Relaxed crystal structures

GeAs2 (Pbam), relaxed in vdW-DF-cx:
{"group": "Pbam", "cell": {"a": 10.108, "b": 14.622, "c": 3.759}, "sites": [["Ge", "4g", 0.0743, 0.1362, 0], ["Ge", "4h", 0.2108, 0.7682, 0.5], ["As", "4g", 0.1369, 0.2972, 0], ["As", "4g", 0.2286, 0.536, 0], ["As", "4h", 0.0696, 0.9059, 0.5], ["As", "4h", 0.1045, 0.6118, 0.5]]}
